Relaxed structures from a DFT study of W at the Σ7 (0001) twist grain boundary in hcp Ru

They can include metastable forms and reference structures, such as a clean host or a free molecule. Learned potentials proposed many of the starting structures, and made any amorphous part.

A bicrystal and its third vector (Ru251W), relaxed in r2SCAN:
252
Lattice="12.3917 0 0.0002 -6.1959 10.7316 -0.0007 0.0005 -0.0013 25.8374" pbc="T T T"
Ru 8.262 0.001 1.095
Ru 2.065 3.576 1.094
Ru -4.129 7.153 1.094
Ru 5.593 0.524 1.154
Ru 2.945 1.003 1.154
Ru 0.367 1.547 1.184
Ru 10.052 2.048 1.153
Ru 7.353 2.485 1.185
Ru 4.673 3.12 1.185
Ru -0.603 4.103 1.153
Ru 9.14 4.58 1.154
Ru 6.563 5.124 1.185
Ru 3.854 5.624 1.153
Ru 1.158 6.062 1.185
Ru -1.523 6.697 1.185
Ru 5.595 7.678 1.153
Ru 2.945 8.159 1.153
Ru 0.367 8.702 1.185
Ru -2.341 9.202 1.153
Ru -5.038 9.639 1.185
Ru 4.673 10.274 1.185
Ru 4.131 -0.001 3.298
Ru 1.487 0.493 3.253
Ru 11.223 1.04 3.254
Ru 8.566 1.526 3.254
Ru 5.881 2.043 3.253
Ru 3.236 2.55 3.253
Ru 0.591 3.076 3.253
Ru -2.065 3.577 3.303
Ru 7.682 4.069 3.254
Ru 5.025 4.617 3.252
Ru 2.369 5.102 3.252
Ru -0.316 5.621 3.253
Ru -2.96 6.127 3.253
Ru 6.788 6.654 3.251
Ru 4.131 7.154 3.297
Ru 1.487 7.647 3.252
Ru -1.17 8.194 3.252
Ru -3.826 8.68 3.253
Ru 5.881 9.197 3.252
Ru 3.235 9.705 3.252
Ru 0.592 10.231 3.253
Ru 5.604 0.506 5.378
Ru 2.956 1.022 5.378
Ru 0.303 1.533 5.391
Ru 10.03 2.046 5.378
Ru 7.373 2.548 5.391
Ru 4.717 3.072 5.389
Ru 2.067 3.576 5.359
Ru -0.591 4.085 5.378
Ru 9.15 4.599 5.378
Ru 6.498 5.11 5.387
Ru 3.832 5.623 5.375
Ru 1.178 6.126 5.387
Ru -1.479 6.649 5.391
Ru -4.13 7.155 5.359
Ru 5.606 7.66 5.375
Ru 2.955 8.178 5.375
Ru 0.303 8.687 5.389
Ru -2.362 9.202 5.377
Ru -5.019 9.702 5.389
Ru 4.718 10.225 5.387
Ru 2.064 10.73 5.359
Ru 1.479 0.505 7.531
Ru 11.222 1.026 7.521
Ru 8.556 1.532 7.534
Ru 5.895 2.043 7.531
Ru 3.244 2.553 7.541
Ru 0.591 3.066 7.533
Ru 7.671 4.076 7.521
Ru 5.018 4.605 7.526
Ru 2.363 5.107 7.538
Ru -0.304 5.627 7.521
Ru -2.95 6.132 7.533
Ru 6.787 6.646 7.538
Ru 1.481 7.659 7.526
Ru -1.176 8.181 7.53
Ru -3.833 8.686 7.54
Ru 5.895 9.196 7.527
Ru 3.243 9.708 7.538
Ru 0.591 10.223 7.54
Ru 4.131 -0.001 7.559
Ru -2.065 3.576 7.565
Ru 4.131 7.154 7.554
Ru 8.263 0 9.616
Ru 2.065 3.577 9.615
Ru -4.13 7.153 9.615
Ru 5.604 0.499 9.666
Ru 2.962 1.024 9.666
Ru 0.315 1.533 9.671
Ru 10.024 2.045 9.663
Ru 7.368 2.537 9.672
Ru 4.711 3.085 9.663
Ru -0.587 4.08 9.663
Ru 9.152 4.604 9.663
Ru 6.51 5.11 9.664
Ru 3.824 5.628 9.659
Ru 1.172 6.115 9.664
Ru -1.485 6.659 9.671
Ru 5.606 7.65 9.659
Ru 2.964 8.183 9.659
Ru 0.318 8.686 9.663
Ru -2.368 9.206 9.665
Ru -5.027 9.69 9.663
Ru 4.711 10.236 9.664
Ru 1.528 0.448 11.734
Ru 11.253 1.086 11.749
Ru 5.823 2.03 11.733
Ru 7.707 4.02 11.749
Ru 5.027 4.671 11.73
Ru -0.37 5.624 11.748
Ru 1.534 7.62 11.73
Ru -1.151 8.251 11.734
Ru 5.835 9.171 11.729
Ru 4.131 -0.001 11.831
Ru 8.528 1.522 11.767
Ru 3.258 2.571 11.763
Ru 0.613 3.045 11.766
W -2.064 3.577 11.845
Ru 2.348 5.107 11.762
Ru -2.943 6.162 11.767
Ru 6.795 6.632 11.762
Ru 4.131 7.154 11.821
Ru -3.854 8.689 11.761
Ru 3.251 9.722 11.763
Ru 0.599 10.202 11.762
Ru 8.262 -0.001 14.011
Ru 2.064 3.576 14.01
Ru 8.261 7.151 14.01
Ru 10.866 0.449 14.116
Ru 1.156 1.092 14.103
Ru 3.85 1.529 14.075
Ru 6.565 2.027 14.104
Ru 9.131 2.562 14.084
Ru -0.59 3.046 14.084
Ru 4.677 4.035 14.107
Ru 7.349 4.671 14.115
Ru -2.345 5.117 14.084
Ru 0.372 5.606 14.116
Ru 2.943 6.146 14.071
Ru 5.596 6.627 14.072
Ru -1.526 7.606 14.103
Ru 1.157 8.237 14.107
Ru 3.853 8.684 14.072
Ru 6.556 9.185 14.108
Ru -3.251 9.721 14.073
Ru -0.599 10.206 14.074
Ru 6.789 0.499 16.175
Ru 9.433 1.02 16.184
Ru -0.315 1.526 16.182
Ru 2.368 2.049 16.174
Ru 5.025 2.534 16.174
Ru 7.677 3.084 16.182
Ru -2.065 3.575 16.212
Ru 0.595 4.079 16.183
Ru 3.237 4.6 16.175
Ru 5.88 5.111 16.175
Ru 8.56 5.627 16.183
Ru -1.166 6.115 16.182
Ru 1.489 6.658 16.175
Ru 4.131 7.152 16.217
Ru 6.788 7.654 16.175
Ru -2.96 8.177 16.174
Ru -0.316 8.687 16.174
Ru 2.367 9.202 16.175
Ru 5.024 9.687 16.175
Ru -4.709 10.236 16.174
Ru -2.065 10.729 16.216
Ru 10.913 0.503 18.311
Ru 1.178 1.026 18.312
Ru 3.833 1.527 18.298
Ru 6.497 2.041 18.313
Ru 9.151 2.553 18.299
Ru -0.592 3.068 18.299
Ru 2.068 3.575 18.284
Ru 4.716 4.08 18.31
Ru 7.373 4.604 18.311
Ru -2.362 5.104 18.299
Ru 0.302 5.619 18.31
Ru 2.956 6.129 18.298
Ru 5.604 6.646 18.298
Ru -4.131 7.154 18.284
Ru -1.479 7.658 18.312
Ru 1.177 8.181 18.31
Ru 3.832 8.681 18.298
Ru 6.499 9.196 18.31
Ru -3.24 9.707 18.297
Ru -0.592 10.223 18.298
Ru 2.064 10.728 18.284
Ru 5.894 5.109 20.449
Ru 1.479 6.647 20.449
Ru -0.302 8.686 20.45
Ru 5.019 9.701 20.449
Ru -4.716 10.225 20.45
Ru 6.787 0.505 20.463
Ru 9.438 1.021 20.463
Ru -0.303 1.53 20.45
Ru 2.363 2.045 20.462
Ru 5.019 2.546 20.451
Ru 7.674 3.071 20.451
Ru -2.065 3.575 20.476
Ru 0.591 4.083 20.462
Ru 3.241 4.598 20.463
Ru 8.559 5.622 20.462
Ru -1.175 6.124 20.451
Ru 4.131 7.152 20.478
Ru 6.787 7.659 20.463
Ru -2.954 8.176 20.462
Ru 2.364 9.199 20.463
Ru -2.065 10.729 20.478
Ru 8.261 -0.001 22.543
Ru 2.065 3.575 22.542
Ru -4.13 7.152 22.542
Ru 10.905 0.491 22.586
Ru 1.171 1.038 22.585
Ru 3.826 1.524 22.586
Ru 6.512 2.041 22.586
Ru 9.157 2.549 22.585
Ru -0.591 3.075 22.585
Ru 4.71 4.068 22.585
Ru 7.366 4.616 22.586
Ru -2.369 5.101 22.585
Ru 0.316 5.618 22.586
Ru 2.961 6.126 22.585
Ru 5.604 6.653 22.585
Ru -1.486 7.646 22.585
Ru 1.17 8.193 22.585
Ru 3.826 8.678 22.585
Ru 6.512 9.196 22.585
Ru -3.235 9.703 22.586
Ru -0.591 10.23 22.586
Ru 4.131 -0.002 24.743
Ru 6.799 0.524 24.686
Ru 9.448 1.002 24.685
Ru -0.368 1.546 24.654
Ru 2.342 2.045 24.685
Ru 5.039 2.484 24.653
Ru 7.72 3.12 24.654
Ru -2.065 3.575 24.743
Ru 0.603 4.101 24.685
Ru 3.252 4.58 24.684
Ru 5.829 5.124 24.653
Ru 8.537 5.622 24.685
Ru -1.156 6.06 24.653
Ru 1.524 6.696 24.653
Ru 4.131 7.152 24.744
Ru 6.798 7.678 24.685
Ru -2.944 8.157 24.685
Ru -0.367 8.7 24.653
Ru 2.342 9.199 24.685
Ru 5.038 9.638 24.652
Ru -4.672 10.273 24.653

A bicrystal and its third vector (Ru83W), relaxed in r2SCAN:
84
Lattice="6.1959 -3.5772 0.0038 6.1959 3.5772 0.0024 0.0131 -0.0051 25.8583" pbc="T T T"
Ru 8.266 -0.003 1.098
Ru 6.571 -2.03 1.188
Ru 3.862 -1.53 1.157
Ru 10.874 -0.458 1.189
Ru 5.597 0.523 1.159
Ru 2.951 1.002 1.158
Ru 7.361 2.482 1.189
Ru 5.032 -2.539 3.257
Ru 9.439 -1.028 3.257
Ru 6.793 -0.503 3.257
Ru 4.137 -0.002 3.309
Ru 1.492 0.491 3.257
Ru 8.572 1.526 3.258
Ru 5.887 2.042 3.257
Ru 6.504 -2.045 5.395
Ru 3.84 -1.533 5.382
Ru 10.919 -0.508 5.395
Ru 8.268 -0.002 5.362
Ru 5.611 0.506 5.382
Ru 2.96 1.021 5.382
Ru 7.38 2.547 5.395
Ru 5.03 -2.552 7.53
Ru 9.45 -1.024 7.538
Ru 6.792 -0.515 7.538
Ru 1.482 0.5 7.529
Ru 8.561 1.533 7.538
Ru 5.899 2.047 7.529
Ru 4.137 -0.002 7.574
Ru 8.268 -0.002 9.615
Ru 6.517 -2.046 9.678
Ru 3.83 -1.532 9.668
Ru 10.913 -0.496 9.678
Ru 5.615 0.498 9.669
Ru 2.965 1.028 9.667
Ru 7.373 2.536 9.677
Ru 5.056 -2.483 11.759
Ru 9.459 -1.003 11.773
Ru 6.807 -0.532 11.772
Ru 1.527 0.443 11.757
Ru 8.537 1.528 11.775
Ru 5.826 2.035 11.759
W 4.138 -0.001 11.862
Ru 8.281 -0.006 14.017
Ru 7.37 -2.493 14.134
Ru 2.956 -1.028 14.103
Ru 5.629 -0.534 14.103
Ru 10.891 0.444 14.134
Ru 3.868 1.538 14.101
Ru 6.587 2.024 14.133
Ru 5.901 -2.054 16.203
Ru 8.577 -1.534 16.207
Ru 1.504 -0.5 16.203
Ru 4.151 -0.007 16.23
Ru 6.812 0.5 16.206
Ru 9.456 1.01 16.206
Ru 5.048 2.53 16.204
Ru 7.394 -2.556 18.334
Ru 2.977 -1.03 18.321
Ru 5.623 -0.514 18.321
Ru 8.281 -0.008 18.31
Ru 10.932 0.498 18.334
Ru 3.853 1.52 18.321
Ru 6.518 2.035 18.334
Ru 5.912 -2.052 20.475
Ru 8.579 -1.539 20.488
Ru 1.499 -0.511 20.475
Ru 4.151 -0.008 20.501
Ru 6.806 0.5 20.488
Ru 9.459 1.016 20.488
Ru 5.04 2.54 20.475
Ru 7.386 -2.545 22.61
Ru 2.98 -1.034 22.611
Ru 5.625 -0.508 22.611
Ru 8.281 -0.008 22.568
Ru 10.926 0.486 22.611
Ru 3.846 1.519 22.61
Ru 6.532 2.036 22.611
Ru 5.847 -2.036 24.68
Ru 8.557 -1.539 24.711
Ru 1.545 -0.463 24.679
Ru 6.82 0.518 24.71
Ru 9.469 0.997 24.71
Ru 5.059 2.476 24.679
Ru 4.152 -0.009 24.767
